Relaxed structures: Fm-3m CaF2(111) on Pm-3m KMgF3(100)

6 cells of CaF2(111) on 5 of KMgF3(100), with [10-1] along [010]; the film is strained by +2.9% and −0.9% in the plane and −0.8% along its normal. The learned potential PET-MAD placed the film on the substrate, for up to three pairs of terminations. DFT then relaxed up to 6 Å on each side of the interface, with the rest of the substrate held and the rest of the film rigid, and the same atoms of each slab alone.

The interface (36 Ca, 147 F, 25 K and 25 Mg atoms), relaxed in r2SCAN+rVV10:
233
Lattice="3.95 0 0 0 19.7499 0 0 0 50.4" pbc="T T F"
F 1.971 1.975 6.71
F 1.971 5.925 6.71
F 1.971 9.875 6.71
F 1.971 13.825 6.71
F 1.971 17.775 6.71
K 3.949 -0.001 6.785
K 3.949 3.949 6.785
K 3.949 7.899 6.785
K 3.949 11.849 6.785
K 3.949 15.799 6.785
F 1.974 0 8.706
Mg 1.972 1.975 8.69
F 3.948 1.975 8.705
F 1.974 3.95 8.706
Mg 1.972 5.925 8.69
F 3.948 5.925 8.705
F 1.974 7.9 8.706
Mg 1.972 9.875 8.69
F 3.948 9.875 8.705
F 1.974 11.85 8.706
Mg 1.972 13.825 8.69
F 3.948 13.825 8.705
F 1.974 15.8 8.706
Mg 1.972 17.775 8.69
F 3.948 17.775 8.705
F 1.973 1.975 10.682
K 3.947 3.946 10.694
F 1.973 5.925 10.682
K 3.947 7.896 10.694
F 1.973 9.875 10.682
K 3.947 11.846 10.694
F 1.973 13.825 10.682
K 3.947 15.796 10.694
F 1.973 17.775 10.682
K 3.947 19.746 10.694
F 1.975 0 12.668
F 0 1.975 12.668
Mg 1.975 1.975 12.668
F 1.975 3.95 12.668
F 0 5.925 12.668
Mg 1.975 5.925 12.668
F 1.975 7.9 12.668
F 0 9.875 12.668
Mg 1.975 9.875 12.668
F 1.975 11.85 12.668
F 0 13.825 12.668
Mg 1.975 13.825 12.668
F 1.975 15.8 12.668
F 0 17.775 12.668
Mg 1.975 17.775 12.668
K 0 0 14.643
F 1.975 1.975 14.643
K 0 3.95 14.643
F 1.975 5.925 14.643
K 0 7.9 14.643
F 1.975 9.875 14.643
K 0 11.85 14.643
F 1.975 13.825 14.643
K 0 15.8 14.643
F 1.975 17.775 14.643
F 1.975 0 16.618
F 0 1.975 16.618
Mg 1.975 1.975 16.618
F 1.975 3.95 16.618
F 0 5.925 16.618
Mg 1.975 5.925 16.618
F 1.975 7.9 16.618
F 0 9.875 16.618
Mg 1.975 9.875 16.618
F 1.975 11.85 16.618
F 0 13.825 16.618
Mg 1.975 13.825 16.618
F 1.975 15.8 16.618
F 0 17.775 16.618
Mg 1.975 17.775 16.618
K 0 0 18.593
F 1.975 1.975 18.593
K 0 3.95 18.593
F 1.975 5.925 18.593
K 0 7.9 18.593
F 1.975 9.875 18.593
K 0 11.85 18.593
F 1.975 13.825 18.593
K 0 15.8 18.593
F 1.975 17.775 18.593
F 3.924 13.836 20.544
F 1.967 15.817 20.53
Mg 1.933 1.965 20.562
F 3.906 1.97 20.553
F 1.968 3.952 20.625
F 0.037 5.913 20.635
Mg 2.011 5.94 20.626
F 2.001 7.895 20.599
F 0.03 9.877 20.587
Mg 2.004 9.866 20.598
F 1.973 11.856 20.601
Mg 1.95 13.835 20.554
F 0.007 17.782 20.585
Mg 1.98 17.772 20.561
F 1.959 19.734 20.556
F 1.804 1.844 22.517
F 1.865 13.982 22.502
K 3.929 15.816 22.513
K 3.897 19.715 22.543
K 3.907 3.907 22.565
F 2.076 9.845 22.59
K 3.924 11.88 22.551
F 2.054 17.736 22.569
F 2.124 5.985 22.678
K 0.139 7.923 22.758
F 3.762 13.889 24.349
F 1.869 3.841 24.362
F 1.85 11.987 24.414
Mg 1.664 1.89 24.468
F 3.645 1.938 24.488
F 0.154 9.947 24.545
Mg 1.779 13.908 24.458
Mg 2.17 17.766 24.535
Mg 2.124 10.012 24.56
F 0.191 17.784 24.583
F 1.9 19.689 24.634
Mg 2.23 5.809 24.655
F 2.121 15.846 24.786
F 0.267 5.896 24.897
F 2.272 7.932 24.853
F 1.155 14.148 26.433
F 1.096 1.6 26.491
F 2.474 10.736 26.471
F 2.557 4.837 26.57
F 2.569 17.85 26.554
F 0.641 7.868 26.976
Ca 0.716 19.006 27.129
Ca 2.766 15.553 27.177
Ca 0.822 12.097 27.309
Ca 2.891 2.596 27.361
Ca 0.594 5.752 27.454
Ca 2.638 8.791 27.493
F 0.729 16.587 27.914
F 2.858 0.352 27.994
F 2.89 13.204 28.024
F 0.8 3.576 28.166
F 0.606 10.082 28.242
F 2.61 6.668 28.298
F 2.732 15.578 29.526
F 0.81 18.879 29.484
F 2.758 2.449 29.657
F 0.838 12.326 29.664
F 0.681 5.7 29.798
F 2.667 8.982 29.777
Ca 0.772 16.678 30.332
Ca 2.759 0.222 30.368
Ca 2.781 13.387 30.391
Ca 0.764 3.52 30.484
Ca 2.676 6.795 30.527
Ca 0.732 10.105 30.482
F 2.753 17.776 31.133
F 0.775 1.272 31.172
F 2.749 11.218 31.218
F 0.774 14.525 31.172
F 2.711 4.565 31.25
F 0.717 7.9 31.256
F 2.733 0.261 32.774
F 0.758 3.552 32.774
F 2.733 6.844 32.774
F 0.758 10.136 32.774
F 2.733 13.427 32.774
F 0.758 16.719 32.774
Ca 0.758 1.345 33.544
Ca 2.733 4.637 33.544
Ca 0.758 7.929 33.544
Ca 2.733 11.22 33.544
Ca 0.758 14.512 33.544
Ca 2.733 17.804 33.544
F 2.733 2.43 34.313
F 0.758 5.721 34.313
F 2.733 9.013 34.313
F 0.758 12.305 34.313
F 2.733 15.596 34.313
F 0.758 18.888 34.313
F 0.758 1.358 35.882
F 2.733 4.65 35.882
F 0.758 7.941 35.882
F 2.733 11.233 35.882
F 0.758 14.525 35.882
F 2.733 17.816 35.882
Ca 2.733 2.442 36.651
Ca 0.758 5.734 36.651
Ca 2.733 9.026 36.651
Ca 0.758 12.317 36.651
Ca 2.733 15.609 36.651
Ca 0.758 18.901 36.651
F 2.733 0.235 37.421
F 0.758 3.527 37.421
F 2.733 6.819 37.421
F 0.758 10.11 37.421
F 2.733 13.402 37.421
F 0.758 16.694 37.421
F 2.734 2.478 38.991
F 0.759 5.769 38.991
F 2.734 9.061 38.991
F 0.759 12.352 38.991
F 2.734 15.644 38.991
F 0.759 18.936 38.991
Ca 2.729 0.276 39.765
Ca 0.754 3.568 39.765
Ca 2.729 6.859 39.765
Ca 0.754 10.151 39.765
Ca 2.729 13.443 39.765
Ca 0.754 16.734 39.765
F 0.758 1.366 40.533
F 2.733 4.657 40.533
F 0.758 7.949 40.533
F 2.733 11.241 40.533
F 0.758 14.532 40.533
F 2.733 17.824 40.533
F 2.74 0.317 42.079
F 0.765 3.609 42.079
F 2.74 6.9 42.079
F 0.765 10.192 42.079
F 2.74 13.484 42.079
F 0.765 16.776 42.079
Ca 0.762 1.402 42.855
Ca 2.737 4.694 42.855
Ca 0.762 7.986 42.855
Ca 2.737 11.277 42.855
Ca 0.762 14.569 42.855
Ca 2.737 17.86 42.855
F 2.74 2.507 43.65
F 0.765 5.799 43.65
F 2.74 9.091 43.65
F 0.765 12.382 43.65
F 2.74 15.674 43.65
F 0.765 18.966 43.65

The strained slab of Fm-3m CaF2(111) alone (36 Ca and 72 F atoms), relaxed in r2SCAN+rVV10:
108
Lattice="3.95 0 0 0 19.7499 0 0 0 30.24" pbc="T T F"
F 0.76 1.288 6.57
F 2.736 4.579 6.57
F 0.76 7.871 6.57
F 2.736 11.163 6.57
F 0.76 14.454 6.57
F 2.736 17.746 6.57
Ca 2.733 2.389 7.362
Ca 0.758 5.681 7.362
Ca 2.733 8.972 7.362
Ca 0.758 12.264 7.362
Ca 2.733 15.556 7.362
Ca 0.758 18.847 7.362
F 2.734 0.185 8.138
F 0.759 3.477 8.138
F 2.734 6.768 8.138
F 0.759 10.06 8.138
F 2.734 13.352 8.138
F 0.759 16.643 8.138
F 2.733 2.426 9.682
F 0.758 5.718 9.682
F 2.733 9.009 9.682
F 0.758 12.301 9.682
F 2.733 15.593 9.682
F 0.758 18.884 9.682
Ca 2.732 0.224 10.453
Ca 0.757 3.516 10.453
Ca 2.732 6.807 10.453
Ca 0.757 10.099 10.453
Ca 2.732 13.391 10.453
Ca 0.757 16.682 10.453
F 0.757 1.314 11.225
F 2.732 4.606 11.225
F 0.757 7.897 11.225
F 2.732 11.189 11.225
F 0.757 14.481 11.225
F 2.732 17.772 11.225
F 2.731 0.266 12.795
F 0.756 3.558 12.795
F 2.731 6.849 12.795
F 0.756 10.141 12.795
F 2.731 13.432 12.795
F 0.756 16.724 12.795
Ca 0.755 1.35 13.565
Ca 2.73 4.642 13.565
Ca 0.755 7.934 13.565
Ca 2.73 11.225 13.565
Ca 0.755 14.517 13.565
Ca 2.73 17.809 13.565
F 2.73 2.435 14.334
F 0.755 5.727 14.334
F 2.73 9.018 14.334
F 0.755 12.31 14.334
F 2.73 15.601 14.334
F 0.755 18.893 14.334
F 0.756 1.363 15.903
F 2.731 4.655 15.903
F 0.756 7.946 15.903
F 2.731 11.238 15.903
F 0.756 14.53 15.903
F 2.731 17.821 15.903
Ca 2.73 2.448 16.672
Ca 0.755 5.739 16.672
Ca 2.73 9.031 16.672
Ca 0.755 12.323 16.672
Ca 2.73 15.614 16.672
Ca 0.755 18.906 16.672
F 2.73 0.24 17.442
F 0.755 3.532 17.442
F 2.73 6.824 17.442
F 0.755 10.115 17.442
F 2.73 13.407 17.442
F 0.755 16.699 17.442
F 2.731 2.483 19.012
F 0.756 5.774 19.012
F 2.731 9.066 19.012
F 0.756 12.358 19.012
F 2.731 15.649 19.012
F 0.756 18.941 19.012
Ca 2.726 0.281 19.786
Ca 0.751 3.573 19.786
Ca 2.726 6.864 19.786
Ca 0.751 10.156 19.786
Ca 2.726 13.448 19.786
Ca 0.751 16.739 19.786
F 0.756 1.371 20.554
F 2.731 4.662 20.554
F 0.756 7.954 20.554
F 2.731 11.246 20.554
F 0.756 14.537 20.554
F 2.731 17.829 20.554
F 2.737 0.322 22.1
F 0.762 3.614 22.1
F 2.737 6.906 22.1
F 0.762 10.197 22.1
F 2.737 13.489 22.1
F 0.762 16.781 22.1
Ca 0.759 1.407 22.876
Ca 2.734 4.699 22.876
Ca 0.759 7.991 22.876
Ca 2.734 11.282 22.876
Ca 0.759 14.574 22.876
Ca 2.734 17.866 22.876
F 2.737 2.512 23.671
F 0.762 5.804 23.671
F 2.737 9.096 23.671
F 0.762 12.387 23.671
F 2.737 15.679 23.671
F 0.762 18.971 23.671

The interface (36 Ca, 147 F, 25 K and 25 Mg atoms), relaxed in r2SCAN+rVV10:
233
Lattice="3.95 0 0 0 19.7499 0 0 0 51.2" pbc="T T F"
F 1.966 0 6.883
F 3.947 1.976 6.883
F 1.966 3.949 6.883
F 3.947 5.926 6.883
F 1.966 7.899 6.883
F 3.947 9.876 6.883
F 1.966 11.85 6.883
F 3.947 13.826 6.883
F 1.966 15.799 6.883
F 3.947 17.776 6.883
Mg 1.971 1.976 6.992
Mg 1.971 5.926 6.992
Mg 1.971 9.876 6.992
Mg 1.971 13.826 6.992
Mg 1.971 17.776 6.992
K 3.947 -0.001 8.876
F 1.974 1.975 8.931
K 3.947 3.949 8.876
F 1.974 5.925 8.931
K 3.947 7.899 8.876
F 1.974 9.875 8.931
K 3.947 11.849 8.876
F 1.974 13.825 8.931
K 3.947 15.799 8.876
F 1.974 17.775 8.931
F 1.971 0.001 10.905
Mg 1.976 1.976 10.912
F 3.948 1.974 10.904
F 1.971 3.95 10.905
Mg 1.976 5.926 10.912
F 3.948 5.925 10.904
F 1.971 7.901 10.905
Mg 1.976 9.876 10.912
F 3.948 9.874 10.904
F 1.971 11.851 10.905
Mg 1.976 13.826 10.912
F 3.948 13.825 10.904
F 1.971 15.8 10.905
Mg 1.976 17.776 10.912
F 3.948 17.774 10.904
K 0 0 12.893
F 1.975 1.975 12.893
K 0 3.95 12.893
F 1.975 5.925 12.893
K 0 7.9 12.893
F 1.975 9.875 12.893
K 0 11.85 12.893
F 1.975 13.825 12.893
K 0 15.8 12.893
F 1.975 17.775 12.893
F 1.975 0 14.868
F 0 1.975 14.868
Mg 1.975 1.975 14.868
F 1.975 3.95 14.868
F 0 5.925 14.868
Mg 1.975 5.925 14.868
F 1.975 7.9 14.868
F 0 9.875 14.868
Mg 1.975 9.875 14.868
F 1.975 11.85 14.868
F 0 13.825 14.868
Mg 1.975 13.825 14.868
F 1.975 15.8 14.868
F 0 17.775 14.868
Mg 1.975 17.775 14.868
K 0 0 16.843
F 1.975 1.975 16.843
K 0 3.95 16.843
F 1.975 5.925 16.843
K 0 7.9 16.843
F 1.975 9.875 16.843
K 0 11.85 16.843
F 1.975 13.825 16.843
K 0 15.8 16.843
F 1.975 17.775 16.843
F 1.975 0 18.818
F 0 1.975 18.818
Mg 1.975 1.975 18.818
F 1.975 3.95 18.818
F 0 5.925 18.818
Mg 1.975 5.925 18.818
F 1.975 7.9 18.818
F 0 9.875 18.818
Mg 1.975 9.875 18.818
F 1.975 11.85 18.818
F 0 13.825 18.818
Mg 1.975 13.825 18.818
F 1.975 15.8 18.818
F 0 17.775 18.818
Mg 1.975 17.775 18.818
K 0.005 -0.001 20.786
F 1.968 1.974 20.809
K 3.948 3.945 20.786
F 1.977 5.915 20.802
K 0.007 7.901 20.792
F 1.986 9.884 20.804
K 3.949 11.856 20.803
F 1.96 13.83 20.814
K 0.001 15.8 20.798
F 1.992 17.777 20.807
F 1.983 0.007 22.762
Mg 1.962 1.97 22.813
F 3.936 1.973 22.792
F 1.975 3.933 22.774
F 0.004 5.911 22.766
Mg 1.979 5.912 22.797
F 1.98 7.888 22.766
F 0.022 9.88 22.762
Mg 1.996 9.875 22.8
F 1.977 11.863 22.812
Mg 1.948 13.842 22.822
F 3.92 13.835 22.79
F 1.976 15.819 22.791
F 0.033 17.78 22.779
Mg 2.006 17.786 22.809
K 0.001 0.006 24.644
K 0.035 3.938 24.658
K 3.915 7.875 24.663
K 0.044 11.854 24.721
K 3.932 15.824 24.703
F 1.899 1.945 24.829
F 1.984 5.872 24.774
F 2.055 9.841 24.757
F 1.847 13.901 24.803
F 2.108 17.845 24.802
F 3.155 0.41 27.14
F 1.046 3.829 27.164
F 3.147 7.142 27.223
F 3.189 13.486 27.238
F 0.992 16.758 27.162
F 1.021 10.359 27.324
Ca 1.176 1.572 27.833
Ca 3.006 17.942 27.877
Ca 3.036 4.916 27.956
Ca 1.158 14.615 27.958
Ca 1.137 8.179 28.051
Ca 3.045 11.389 28.103
F 1.112 19.064 28.644
F 3.08 2.668 28.653
F 3.051 15.744 28.715
F 1.11 5.973 28.753
F 3.066 9.215 28.832
F 1.131 12.486 28.834
F 1.113 1.573 30.195
F 3.077 18.028 30.219
F 3.079 4.869 30.267
F 1.103 8.157 30.346
F 1.098 14.746 30.294
F 3.088 11.448 30.377
Ca 3.086 2.651 31.009
Ca 3.079 15.844 31.04
Ca 1.101 19.125 30.998
Ca 1.103 5.944 31.073
Ca 3.082 9.243 31.116
Ca 1.107 12.56 31.108
F 3.082 0.465 31.794
F 1.107 3.737 31.808
F 3.08 7.027 31.841
F 3.079 13.652 31.843
F 1.104 16.943 31.813
F 1.109 10.337 31.856
F 3.082 2.703 33.394
F 1.107 5.995 33.394
F 3.082 9.286 33.394
F 1.107 12.578 33.394
F 3.082 15.87 33.394
F 1.107 19.161 33.394
Ca 3.082 0.496 34.163
Ca 1.107 3.788 34.163
Ca 3.082 7.079 34.163
Ca 1.107 10.371 34.163
Ca 3.082 13.663 34.163
Ca 1.107 16.954 34.163
F 1.107 1.58 34.933
F 3.082 4.872 34.933
F 1.107 8.164 34.933
F 3.082 11.455 34.933
F 1.107 14.747 34.933
F 3.082 18.039 34.933
F 3.082 0.509 36.501
F 1.107 3.8 36.501
F 3.082 7.092 36.501
F 1.107 10.384 36.501
F 3.082 13.675 36.501
F 1.107 16.967 36.501
Ca 1.107 1.593 37.271
Ca 3.082 4.885 37.271
Ca 1.107 8.177 37.271
Ca 3.082 11.468 37.271
Ca 1.107 14.76 37.271
Ca 3.082 18.051 37.271
F 3.082 2.678 38.04
F 1.107 5.969 38.04
F 3.082 9.261 38.04
F 1.107 12.553 38.04
F 3.082 15.844 38.04
F 1.107 19.136 38.04
F 1.107 1.628 39.611
F 3.082 4.92 39.611
F 1.107 8.211 39.611
F 3.082 11.503 39.611
F 1.107 14.795 39.611
F 3.082 18.087 39.611
Ca 3.077 2.718 40.384
Ca 1.102 6.01 40.384
Ca 3.077 9.302 40.384
Ca 1.102 12.593 40.384
Ca 3.077 15.885 40.384
Ca 1.102 19.177 40.384
F 3.082 0.516 41.153
F 1.107 3.808 41.153
F 3.082 7.099 41.153
F 1.107 10.391 41.153
F 3.082 13.683 41.153
F 1.107 16.974 41.153
F 3.088 2.76 42.699
F 1.113 6.051 42.699
F 3.088 9.343 42.699
F 1.113 12.634 42.699
F 3.088 15.926 42.699
F 1.113 19.218 42.699
Ca 3.086 0.553 43.475
Ca 1.111 3.844 43.475
Ca 3.086 7.136 43.475
Ca 1.111 10.428 43.475
Ca 3.086 13.719 43.475
Ca 1.111 17.011 43.475
F 1.113 1.658 44.269
F 3.088 4.95 44.269
F 1.113 8.241 44.269
F 3.088 11.533 44.269
F 1.113 14.824 44.269
F 3.088 18.116 44.269
